Relaxed surfaces of Ta3GaC2 (P63/mmc)

Miller indices refer to the conventional cell with roughly a = 3.1 Å, c = 18.8 Å. A slab's termination, or an adsorbate's site, needn't be the most stable one. Unless it was free, the lattice is the bulk crystal's, which may come from another functional.

A (0001) slab (4 C, 2 Ga and 6 Ta atoms), relaxed in RPBE with the first 7 atoms held:
12
Lattice="3.1218 0 0 -1.5609 2.7036 0 0 0 31.8884" pbc="T T F"
C 0 1.802 11.353
Ta 1.561 0.901 12.616
Ga 0 0 14.835
Ta 1.561 0.901 17.054
C 0 1.802 18.317
Ta 0 0 19.637
C 1.561 0.901 20.956
Ta 0 1.802 7.5
C 1.561 0.901 8.692
Ta 0 0 10.022
Ta 0 1.802 22.217
Ga 0 0 24.498

A (0001) slab with H added as an adsorbate (12 C, 6 Ga, 1 H and 18 Ta atoms), relaxed in RPBE with the first 27 atoms held:
37
Lattice="0 5.4072 0 -4.6828 2.7036 0 0 0 31.8884" pbc="T T F"
Ga 0 0 6.14
Ga -1.561 2.704 6.14
Ga -3.122 5.407 6.14
Ta -3.122 1.802 8.422
Ta 0 1.802 8.422
Ta -1.561 4.506 8.422
C -1.561 0.901 9.682
C -3.122 3.605 9.682
C 0 3.605 9.682
Ta 0 0 11.002
Ta -1.561 2.704 11.002
Ta -3.122 5.407 11.002
C -3.122 1.802 12.322
C 0 1.802 12.322
C -1.561 4.506 12.322
Ta -1.561 0.901 13.585
Ta -3.122 3.605 13.585
Ta 0 3.605 13.585
Ga 0 0 15.804
Ga -1.561 2.704 15.804
Ga -3.122 5.407 15.804
Ta -1.561 0.901 18.023
Ta -3.122 3.605 18.023
Ta 0 3.605 18.023
C -3.122 1.802 19.286
C 0 1.802 19.286
C -1.561 4.506 19.286
Ta 0 0 20.592
Ta -1.561 2.704 20.627
Ta -3.122 5.407 20.627
C -1.546 0.892 21.942
C -3.138 3.596 21.941
C 0 3.623 21.941
Ta -3.131 1.808 23.152
Ta -0.001 1.793 23.151
Ta -1.553 4.511 23.151
H -0.001 0.001 24.173

A (0001) slab with H added as an adsorbate (12 C, 6 Ga, 1 H and 18 Ta atoms), relaxed in RPBE with the first 27 atoms held:
37
Lattice="0 5.4072 0 -4.6828 2.7036 0 0 0 31.8884" pbc="T T F"
Ga 0 0 6.14
Ga -1.561 2.704 6.14
Ga -3.122 5.407 6.14
Ta -3.122 1.802 8.422
Ta 0 1.802 8.422
Ta -1.561 4.506 8.422
C -1.561 0.901 9.682
C -3.122 3.605 9.682
C 0 3.605 9.682
Ta 0 0 11.002
Ta -1.561 2.704 11.002
Ta -3.122 5.407 11.002
C -3.122 1.802 12.322
C 0 1.802 12.322
C -1.561 4.506 12.322
Ta -1.561 0.901 13.585
Ta -3.122 3.605 13.585
Ta 0 3.605 13.585
Ga 0 0 15.804
Ga -1.561 2.704 15.804
Ga -3.122 5.407 15.804
Ta -1.561 0.901 18.023
Ta -3.122 3.605 18.023
Ta 0 3.605 18.023
C -3.122 1.802 19.286
C 0 1.802 19.286
C -1.561 4.506 19.286
Ta -1.553 2.699 20.611
Ta -3.122 5.417 20.611
Ta -0.008 5.402 20.611
C -3.122 3.605 21.898
C -1.561 0.901 21.957
C 0 3.605 21.957
Ta -3.122 1.819 23.16
Ta -4.668 4.498 23.16
Ta -1.576 4.498 23.16
H -3.122 3.605 24.306

A (0001) slab with N added as an adsorbate (12 C, 6 Ga, 1 N and 18 Ta atoms), relaxed in RPBE with the first 27 atoms held:
37
Lattice="0 5.4072 0 -4.6828 2.7036 0 0 0 31.8884" pbc="T T F"
Ga 0 0 6.14
Ga -1.561 2.704 6.14
Ga -3.122 5.407 6.14
Ta -3.122 1.802 8.422
Ta 0 1.802 8.422
Ta -1.561 4.506 8.422
C -1.561 0.901 9.682
C -3.122 3.605 9.682
C 0 3.605 9.682
Ta 0 0 11.002
Ta -1.561 2.704 11.002
Ta -3.122 5.407 11.002
C -3.122 1.802 12.322
C 0 1.802 12.322
C -1.561 4.506 12.322
Ta -1.561 0.901 13.585
Ta -3.122 3.605 13.585
Ta 0 3.605 13.585
Ga 0 0 15.804
Ga -1.561 2.704 15.804
Ga -3.122 5.407 15.804
Ta -1.561 0.901 18.023
Ta -3.122 3.605 18.023
Ta 0 3.605 18.023
C -3.122 1.802 19.286
C 0 1.802 19.286
C -1.561 4.506 19.286
Ta 0 0 20.591
Ta -1.561 2.704 20.61
Ta -3.122 5.407 20.61
C -1.539 0.888 21.934
C -3.145 3.592 21.934
C 0 3.631 21.934
Ta 0 1.719 23.193
Ta -3.194 1.844 23.192
Ta -1.489 4.548 23.193
N -4.682 2.703 24.298

A (0001) slab with N added as an adsorbate (12 C, 6 Ga, 1 N and 18 Ta atoms), relaxed in RPBE with the first 27 atoms held:
37
Lattice="0 5.4072 0 -4.6828 2.7036 0 0 0 31.8884" pbc="T T F"
Ga 0 0 6.14
Ga -1.561 2.704 6.14
Ga -3.122 5.407 6.14
Ta -3.122 1.802 8.422
Ta 0 1.802 8.422
Ta -1.561 4.506 8.422
C -1.561 0.901 9.682
C -3.122 3.605 9.682
C 0 3.605 9.682
Ta 0 0 11.002
Ta -1.561 2.704 11.002
Ta -3.122 5.407 11.002
C -3.122 1.802 12.322
C 0 1.802 12.322
C -1.561 4.506 12.322
Ta -1.561 0.901 13.585
Ta -3.122 3.605 13.585
Ta 0 3.605 13.585
Ga 0 0 15.804
Ga -1.561 2.704 15.804
Ga -3.122 5.407 15.804
Ta -1.561 0.901 18.023
Ta -3.122 3.605 18.023
Ta 0 3.605 18.023
C -3.122 1.802 19.286
C 0 1.802 19.286
C -1.561 4.506 19.286
Ta -1.542 2.693 20.624
Ta -3.122 5.429 20.624
Ta -0.018 5.397 20.625
C -3.122 3.605 21.837
C -1.561 0.901 21.956
C 0 3.605 21.956
Ta -3.122 1.889 23.197
Ta -4.608 4.463 23.197
Ta -1.636 4.463 23.198
N -3.121 3.605 24.353
